Relaxed crystal structures

CoMn2O5 (Cmcm), relaxed in r2SCAN+U:
{"group": "Cmcm", "cell": {"a": 3.133, "b": 5.173, "c": 20.921}, "sites": [["Co", "4c", 0, 0.0149, 0.25], ["Mn", "8f", 0, 0.3398, 0.0997], ["O", "4c", 0, 0.6677, 0.25], ["O", "8f", 0, 0.0119, 0.1459], ["O", "8f", 0, 0.3271, 0.5594]]}

CoMn2O5 (P-1), relaxed in r2SCAN+U:
{"group": "P-1", "cell": {"a": 4.928, "b": 7.502, "c": 5.599, "alpha": 63.24, "beta": 62.16, "gamma": 70.71}, "sites": [["Co", "2i", 0.8341, 0.8895, 0.4218], ["Mn", "2i", 0.7943, 0.3923, 0.007], ["Mn", "2i", 0.4057, 0.2, 0.9777], ["O", "2i", 0.267, 0.9503, 0.236], ["O", "2i", 0.6085, 0.1577, 0.2304], ["O", "2i", 0.8521, 0.7326, 0.2163], ["O", "2i", 0.0559, 0.3442, 0.2085], ["O", "2i", 0.4406, 0.5499, 0.211]]}

CoMn2O5 (Cc), relaxed in r2SCAN+U:
{"group": "Cc", "cell": {"a": 9.812, "b": 4.95, "c": 6.844, "beta": 111.03}, "sites": [["Co", "4a", 0.136, 0.4795, 0.207], ["Mn", "4a", -0.0075, -0.0098, -0.0072], ["Mn", "4a", 0.8693, 0.5076, 0.7712], ["O", "4a", 0.8985, 0.3258, 0.0307], ["O", "4a", 0.9856, 0.8156, 0.245], ["O", "4a", 0.0621, 0.3373, 0.4272], ["O", "4a", 0.8133, 0.8291, 0.8496], ["O", "4a", 0.6848, 0.382, 0.6369]]}

CoMn2O5 (Cc), relaxed in r2SCAN+U:
{"group": "Cc", "cell": {"a": 14.276, "b": 4.917, "c": 11.024, "beta": 121.85}, "sites": [["Co", "4a", 0.088, 0.8223, 0.219], ["Co", "4a", 0.9242, 0.8198, 0.8228], ["Mn", "4a", 0.1968, 0.8227, 0.0044], ["Mn", "4a", 0.807, 0.8164, 0.0127], ["Mn", "4a", 0.1007, 0.3242, 0.0108], ["Mn", "4a", 0.9057, 0.3217, 0.0075], ["O", "4a", 0.0467, 0.1823, 0.1183], ["O", "4a", 0.1501, 0.6512, 0.1122], ["O", "4a", 0.94, 0.641, 0.1185], ["O", "4a", 0.2416, 0.1458, 0.1106], ["O", "4a", 0.8442, 0.156, 0.1145], ["O", "4a", 0.9562, 0.4517, 0.8961], ["O", "4a", 0.0652, 0.0078, 0.8862], ["O", "4a", 0.8495, -0.0012, 0.9029], ["O", "4a", 0.1587, 0.4802, 0.9029], ["O", "4a", 0.7581, 0.4979, 0.9021]]}

CoMn2O5 (P-1), relaxed in r2SCAN+U:
{"group": "P-1", "cell": {"a": 4.937, "b": 7.566, "c": 5.928, "alpha": 54.34, "beta": 72.53, "gamma": 70.84}, "sites": [["Co", "2i", 0.946, 0.8357, 0.3757], ["Mn", "2i", 0.7966, 0.3905, 0.0058], ["Mn", "2i", 0.4041, 0.1941, -0.0001], ["O", "2i", 0.335, 0.9052, 0.2201], ["O", "2i", 0.6812, 0.1231, 0.2186], ["O", "2i", 0.9008, 0.6916, 0.2101], ["O", "2i", 0.101, 0.3097, 0.2124], ["O", "2i", 0.4976, 0.5186, 0.1992]]}

CoMn2O5 (Pm), relaxed in r2SCAN+U:
{"group": "Pm", "cell": {"a": 4.896, "b": 5.713, "c": 22.793, "beta": 89.9}, "sites": [["Mn", "1b", 0, 0.5, 0], ["Mn", "2c", 0.5196, 0.2404, 0.0003], ["O", "1a", 0.3877, 0, 0.0465], ["O", "2c", 0.8331, 0.2696, 0.0455], ["O", "1b", 0.341, 0.5, 0.0421], ["O", "1a", 0.681, 0, 0.9553], ["O", "2c", 0.1808, 0.246, 0.9562], ["O", "1b", 0.6773, 0.5, 0.9588], ["Co", "1a", 0.0162, 0, 0.0854], ["Co", "1b", 0.3677, 0.5, 0.1281], ["Mn", "1a", 0.3706, 0, 0.2037], ["Mn", "2c", 0.8614, 0.2595, 0.2048], ["O", "1b", 1.0041, 0.5, 0.2495], ["O", "2c", 0.539, 0.2367, 0.2473], ["O", "1a", 0.0364, 0, 0.248], ["O", "1b", 0.735, 0.5, 0.1584], ["O", "2c", 0.1785, 0.2222, 0.1558], ["O", "1a", 0.7019, 0, 0.1607], ["Co", "1b", 0.3672, 0.5, 0.2915], ["Co", "1a", 0.0226, 0, 0.3337], ["Mn", "1b", 0.0174, 0.5, 0.4094], ["Mn", "2c", 0.5269, 0.2405, 0.4102], ["O", "1a", 0.3835, 0, 0.4548], ["O", "2c", 0.8484, 0.2629, 0.4528], ["O", "1b", 0.3516, 0.5, 0.4535], ["O", "1a", 0.6532, 0, 0.3634], ["O", "2c", 0.21, 0.278, 0.3615], ["O", "1b", 0.6875, 0.5, 0.3661], ["Co", "1a", 0.02, 0, 0.497], ["Co", "1b", 0.3651, 0.5, 0.5392], ["Mn", "1a", 0.3686, 0, 0.6149], ["Mn", "2c", 0.8594, 0.2594, 0.6156], ["O", "1b", 1.001, 0.5, 0.6603], ["O", "2c", 0.5373, 0.237, 0.6582], ["O", "1a", 0.0337, 0, 0.6593], ["O", "1b", 0.734, 0.5, 0.5689], ["O", "2c", 0.177, 0.222, 0.567], ["O", "1a", 0.6993, 0, 0.5715], ["Co", "1b", 0.3651, 0.5, 0.7016], ["Co", "1a", 0.0158, 0, 0.7455], ["Mn", "1b", 0.0263, 0.5, 0.8207], ["Mn", "2c", 0.5209, 0.2438, 0.821], ["O", "1a", 0.3459, 0, 0.8622], ["O", "2c", 0.8571, 0.2474, 0.8625], ["O", "1b", 0.3538, 0.5, 0.8614], ["O", "1a", 0.6456, 0, 0.7742], ["O", "2c", 0.209, 0.2806, 0.7711], ["O", "1b", 0.6883, 0.5, 0.7784], ["Mn", "1a", 0.0222, 0, 0.9118]]}

CoMn2O5 (Cc), relaxed in r2SCAN+U:
{"group": "Cc", "cell": {"a": 14.361, "b": 4.855, "c": 5.229, "beta": 124.42}, "sites": [["Co", "4a", 0.194, 0.248, 0.94], ["Mn", "4a", 0.0166, 0.2657, 0.0569], ["Mn", "4a", 0.8268, 0.2385, 0.0814], ["O", "4a", 0.0547, 0.5653, 0.3056], ["O", "4a", 0.1692, 0.1251, 0.2867], ["O", "4a", 0.9691, 0.0845, 0.2902], ["O", "4a", 0.275, 0.5555, 0.2903], ["O", "4a", 0.8637, 0.5855, 0.3151]]}

CoMn2O5 (P21), relaxed in r2SCAN+U:
{"group": "P2_1", "cell": {"a": 5.735, "b": 9.326, "c": 12.41, "beta": 96.63}, "sites": [["Co", "2a", 0.682, 0.212, 0.7289], ["Co", "2a", 0.7826, 0.2126, 0.1312], ["Co", "2a", 0.6833, 0.8176, 0.7319], ["Co", "2a", 0.783, 0.8164, 0.1295], ["Mn", "2a", 0.1831, -0.0001, 0.7296], ["Mn", "2a", 0.974, 0.0016, 0.9329], ["Mn", "2a", 0.4929, 0.0016, 0.933], ["Mn", "2a", 0.2819, -0.001, 0.1285], ["Mn", "2a", 0.076, -0.0003, 0.3318], ["Mn", "2a", 0.5899, -0.0005, 0.3311], ["Mn", "2a", 0.8809, -0.002, 0.5351], ["Mn", "2a", 0.3866, -0.0042, 0.5342], ["O", "2a", 0.719, 0.1102, 0.8757], ["O", "2a", 0.9281, 0.1034, 0.6619], ["O", "2a", 0.4037, 0.1024, 0.6613], ["O", "2a", 0.8177, 0.1061, 0.2734], ["O", "2a", 0.029, 0.1045, 0.0622], ["O", "2a", 0.5023, 0.1044, 0.0621], ["O", "2a", 0.2164, 0.1073, 0.8641], ["O", "2a", 0.3163, 0.1065, 0.2633], ["O", "2a", 0.1171, 0.0976, 0.4647], ["O", "2a", 0.6158, 0.0994, 0.4661], ["O", "2a", 0.6473, 0.8855, 0.5854], ["O", "2a", 0.9807, 0.8827, 0.8073], ["O", "2a", 0.4236, 0.8826, 0.8073], ["O", "2a", 0.7459, 0.8876, 0.983], ["O", "2a", 0.0789, 0.8811, 0.2061], ["O", "2a", 0.5255, 0.8813, 0.2067], ["O", "2a", 0.1495, 0.8938, 0.6004], ["O", "2a", 0.2495, 0.8939, -0.0025], ["O", "2a", 0.8491, 0.8958, 0.3953], ["O", "2a", 0.3479, 0.8939, 0.3945]]}

CoMn2O5 (Imma), relaxed in r2SCAN+U:
{"group": "Imma", "cell": {"a": 28.993, "b": 5.761, "c": 8.13}, "sites": [["Co", "8i", 0.1008, 0.25, 0.8644], ["Co", "8i", 0.3018, 0.25, 0.867], ["Mn", "4a", 0, 0, 0], ["Mn", "8f", 0.1991, 0, 0], ["Mn", "8f", 0.4006, 0, 0], ["Mn", "8i", 0.0502, 0.25, 0.2571], ["Mn", "4c", 0.25, 0.25, 0.25], ["O", "8h", 0, 0.0302, 0.2298], ["O", "16j", 0.2047, 0.0182, 0.2289], ["O", "16j", 0.4062, 0.0186, 0.2309], ["O", "8i", 0.0447, 0.25, 0.0097], ["O", "8i", 0.1582, 0.25, -0.0152], ["O", "8i", 0.2458, 0.25, 0.0131], ["O", "8i", 0.3593, 0.25, -0.0165], ["O", "8i", 0.4452, 0.25, 0.0158]]}

CoMn2O5 (P21), relaxed in r2SCAN+U:
{"group": "P2_1", "cell": {"a": 14.322, "b": 9.338, "c": 4.926, "beta": 89.95}, "sites": [["Co", "2a", 0.6986, 0.2067, 0.8333], ["Co", "2a", 0.0997, 0.211, 0.8275], ["Co", "2a", 0.6975, 0.8161, 0.833], ["Co", "2a", 0.1003, 0.8134, 0.8308], ["Mn", "2a", 0.8995, -0.0036, 0.8259], ["Mn", "2a", 0.2982, -0.003, 0.826], ["Mn", "2a", 0.5032, 0.0005, 0.8337], ["Mn", "2a", 0.7951, -0.0009, 0.3367], ["Mn", "2a", 0.6019, 0.0025, 0.3339], ["Mn", "2a", 0.0032, -0.0015, 0.3354], ["Mn", "2a", 0.1957, -0.0012, 0.3349], ["Mn", "2a", 0.4025, -0.0001, 0.3352], ["O", "2a", 0.7006, 0.1109, 0.197], ["O", "2a", 0.8052, 0.1025, 0.6585], ["O", "2a", 0.5924, 0.1088, 0.6593], ["O", "2a", 0.0998, 0.106, 0.1895], ["O", "2a", 0.2051, 0.1025, 0.6558], ["O", "2a", 0.9949, 0.1017, 0.6566], ["O", "2a", 0.9001, 0.104, 0.1599], ["O", "2a", 0.299, 0.1054, 0.1604], ["O", "2a", 0.4984, 0.1035, 0.1668], ["O", "2a", 0.3978, 0.1, 0.6651], ["O", "2a", 0.6989, 0.887, 0.463], ["O", "2a", 0.8106, 0.8802, 0.0189], ["O", "2a", 0.5904, 0.8927, 0.0131], ["O", "2a", 0.1001, 0.8847, 0.4615], ["O", "2a", 0.2135, 0.8781, 0.0183], ["O", "2a", 0.9888, 0.8795, 0.0182], ["O", "2a", 0.8998, 0.8913, 0.4956], ["O", "2a", 0.2999, 0.8925, 0.4925], ["O", "2a", 0.4997, 0.8984, 0.5011], ["O", "2a", 0.3969, 0.8938, 0.0059]]}

CoMn2O5 (P21), relaxed in r2SCAN+U:
{"group": "P2_1", "cell": {"a": 4.973, "b": 9.232, "c": 7.473, "beta": 108.01}, "sites": [["Co", "2a", 0.055, 0, 0.3115], ["Co", "2a", 0.2511, 0.813, 0.705], ["Mn", "2a", 0.1505, 0.4912, 0.0965], ["Mn", "2a", 0.2819, 0.2208, 0.7167], ["Mn", "2a", 0.3492, 0.4993, 0.4835], ["Mn", "2a", 0.4347, -0.0018, 0.0985], ["O", "2a", 0.0567, 0.3675, 0.5266], ["O", "2a", 0.0892, 0.6007, 0.2899], ["O", "2a", 0.1102, 0.0984, 0.104], ["O", "2a", 0.1755, 0.8832, 0.9276], ["O", "2a", 0.2532, 0.3791, 0.8999], ["O", "2a", 0.2862, 0.6042, 0.694], ["O", "2a", 0.3369, 0.1077, 0.5203], ["O", "2a", 0.3935, 0.8931, 0.3119], ["O", "2a", 0.3782, 0.3808, 0.2934], ["O", "2a", 0.4698, 0.6065, 0.0848]]}
